Relaxed surfaces of SmTaN2O (P212121)

Miller indices refer to the conventional cell with roughly a = 5.7 Å, b = 8.0 Å, c = 5.5 Å. A slab's termination, or an adsorbate's site, needn't be the most stable one. Unless it was free, the lattice is the bulk crystal's, which may come from another functional.

A (100) slab (16 N, 8 O, 8 Sm and 8 Ta atoms), relaxed in r2SCAN:
40
Lattice="5.5667 0 0 0 8.021 0 0 0 26.3151" pbc="T T F"
N 5.091 4.176 7.999
O 5.155 7.924 7.959
Sm 4.314 2.02 8.636
N 1.834 6.033 8.578
N 1.16 2.05 8.899
Ta 1.137 4.109 8.871
Sm 4.073 6.052 9.042
Ta 1.233 7.91 8.993
N 3.089 0.315 9.946
O 3.19 3.658 10.022
N 0.343 7.683 10.634
O 0.47 4.327 10.671
Sm 1.449 2.036 11.416
Ta 4.116 0.078 11.547
N 3.771 6.013 11.564
N 4.694 1.987 11.808
Ta 4.075 4.073 11.779
Sm 1.386 6.052 12.114
O 2.522 0.356 12.81
N 2.572 3.676 12.896
N 5.355 4.345 13.419
O 5.306 7.665 13.505
Sm 4.17 1.969 14.201
Ta 1.292 3.948 14.536
N 1.91 6.034 14.507
N 0.988 2.008 14.751
Ta 1.333 7.943 14.768
Sm 4.232 5.985 14.899
O 3.253 3.694 15.645
N 3.126 0.338 15.681
O 0.406 4.363 16.293
N 0.306 7.706 16.369
Ta 4.016 0.111 17.322
Sm 1.29 1.969 17.273
Ta 3.921 3.912 17.444
N 3.944 5.971 17.416
N 4.617 1.988 17.737
Sm 1.53 6.001 17.68
N 2.308 3.845 18.316
O 2.372 0.097 18.356

A (100) slab with CO added as an adsorbate (1 C, 16 N, 9 O, 8 Sm and 8 Ta atoms), relaxed in r2SCAN with the first 28 atoms held:
42
Lattice="5.5667 0 0 0 8.021 0 0 0 26.3151" pbc="T T F"
N 5.091 4.176 6.749
O 5.155 7.924 6.709
N 1.834 6.033 7.328
Sm 4.314 2.02 7.386
N 1.16 2.05 7.649
Ta 1.137 4.109 7.621
Ta 1.233 7.91 7.743
Sm 4.073 6.052 7.792
N 3.089 0.315 8.696
O 3.19 3.658 8.772
O 0.47 4.327 9.421
N 0.343 7.683 9.384
Sm 1.449 2.036 10.166
Ta 4.116 0.078 10.297
N 3.771 6.013 10.314
Ta 4.075 4.073 10.529
N 4.694 1.987 10.558
Sm 1.386 6.052 10.864
O 2.522 0.356 11.56
N 2.572 3.676 11.646
N 5.355 4.345 12.169
O 5.306 7.665 12.255
Sm 4.17 1.969 12.951
Ta 1.292 3.948 13.286
N 1.91 6.034 13.257
N 0.988 2.008 13.501
Ta 1.333 7.943 13.518
Sm 4.232 5.985 13.649
O 3.25 3.657 14.425
N 3.087 0.409 14.479
O 0.378 4.404 15.035
N 0.247 7.649 15.096
Sm 1.342 1.949 16.002
N 3.747 5.986 16.036
Ta 4.041 0.199 16.126
Ta 3.946 3.803 16.294
Sm 1.42 5.978 16.503
N 4.683 1.981 16.551
O 2.391 0.088 17.102
N 2.318 3.781 17.112
C 4.454 5.747 17.13
O 4.991 6.76 17.739

A (100) slab with CO added as an adsorbate (1 C, 16 N, 9 O, 8 Sm and 8 Ta atoms), relaxed in r2SCAN with the first 28 atoms held:
42
Lattice="5.5667 0 0 0 8.021 0 0 0 26.3151" pbc="T T F"
N 5.091 4.176 6.749
O 5.155 7.924 6.709
N 1.834 6.033 7.328
Sm 4.314 2.02 7.386
N 1.16 2.05 7.649
Ta 1.137 4.109 7.621
Ta 1.233 7.91 7.743
Sm 4.073 6.052 7.792
N 3.089 0.315 8.696
O 3.19 3.658 8.772
O 0.47 4.327 9.421
N 0.343 7.683 9.384
Sm 1.449 2.036 10.166
Ta 4.116 0.078 10.297
N 3.771 6.013 10.314
Ta 4.075 4.073 10.529
N 4.694 1.987 10.558
Sm 1.386 6.052 10.864
O 2.522 0.356 11.56
N 2.572 3.676 11.646
N 5.355 4.345 12.169
O 5.306 7.665 12.255
Sm 4.17 1.969 12.951
Ta 1.292 3.948 13.286
N 1.91 6.034 13.257
N 0.988 2.008 13.501
Ta 1.333 7.943 13.518
Sm 4.232 5.985 13.649
N 3.136 0.328 14.392
O 3.245 3.71 14.545
O 0.367 4.349 15.049
N 0.326 7.719 15.124
Ta 4.028 0.103 16.037
Sm 1.355 1.87 15.998
N 3.923 6.017 16.083
Ta 4.12 3.961 16.291
N 4.588 1.986 16.399
Sm 1.52 6.084 16.422
O 2.389 0.098 17.099
N 2.432 3.947 17.331
C 1.177 3.62 17.59
O 0.246 4.545 17.79

A (100) slab with CO added as an adsorbate (1 C, 16 N, 9 O, 8 Sm and 8 Ta atoms), relaxed in r2SCAN with the first 28 atoms held:
42
Lattice="5.5667 0 0 0 8.021 0 0 0 26.3151" pbc="T T F"
N 5.091 4.176 6.749
O 5.155 7.924 6.709
N 1.834 6.033 7.328
Sm 4.314 2.02 7.386
N 1.16 2.05 7.649
Ta 1.137 4.109 7.621
Ta 1.233 7.91 7.743
Sm 4.073 6.052 7.792
N 3.089 0.315 8.696
O 3.19 3.658 8.772
O 0.47 4.327 9.421
N 0.343 7.683 9.384
Sm 1.449 2.036 10.166
Ta 4.116 0.078 10.297
N 3.771 6.013 10.314
Ta 4.075 4.073 10.529
N 4.694 1.987 10.558
Sm 1.386 6.052 10.864
O 2.522 0.356 11.56
N 2.572 3.676 11.646
N 5.355 4.345 12.169
O 5.306 7.665 12.255
Sm 4.17 1.969 12.951
Ta 1.292 3.948 13.286
N 1.91 6.034 13.257
N 0.988 2.008 13.501
Ta 1.333 7.943 13.518
Sm 4.232 5.985 13.649
N 3.119 0.346 14.428
O 3.254 3.68 14.406
O 0.425 4.351 15.068
N 0.306 7.706 15.121
Sm 1.31 1.978 15.993
Ta 4.016 0.113 16.064
N 3.911 5.99 16.129
Ta 3.955 3.935 16.253
Sm 1.534 6.014 16.411
N 4.628 1.971 16.466
O 2.373 0.104 17.106
N 2.33 3.846 17.121
C 4.792 4.065 18.392
O 5 4.016 19.503

A (100) slab with CO added as an adsorbate (1 C, 16 N, 9 O, 8 Sm and 8 Ta atoms), relaxed in r2SCAN with the first 28 atoms held:
42
Lattice="5.5667 0 0 0 8.021 0 0 0 26.3151" pbc="T T F"
N 5.091 4.176 6.749
O 5.155 7.924 6.709
N 1.834 6.033 7.328
Sm 4.314 2.02 7.386
N 1.16 2.05 7.649
Ta 1.137 4.109 7.621
Ta 1.233 7.91 7.743
Sm 4.073 6.052 7.792
N 3.089 0.315 8.696
O 3.19 3.658 8.772
O 0.47 4.327 9.421
N 0.343 7.683 9.384
Sm 1.449 2.036 10.166
Ta 4.116 0.078 10.297
N 3.771 6.013 10.314
Ta 4.075 4.073 10.529
N 4.694 1.987 10.558
Sm 1.386 6.052 10.864
O 2.522 0.356 11.56
N 2.572 3.676 11.646
N 5.355 4.345 12.169
O 5.306 7.665 12.255
Sm 4.17 1.969 12.951
Ta 1.292 3.948 13.286
N 1.91 6.034 13.257
N 0.988 2.008 13.501
Ta 1.333 7.943 13.518
Sm 4.232 5.985 13.649
N 3.149 0.362 14.413
O 3.179 3.653 14.475
O 0.321 4.376 15.072
N 0.375 7.71 15.151
Ta 4.056 0.071 16.043
Sm 1.4 1.934 15.972
N 3.919 6.044 16.063
Ta 4.174 3.871 16.176
N 4.707 2.012 16.456
Sm 1.585 6.095 16.634
O 2.45 0.18 17.112
N 2.23 3.778 17.104
C 3.06 4.408 17.93
O 2.691 5.328 18.709
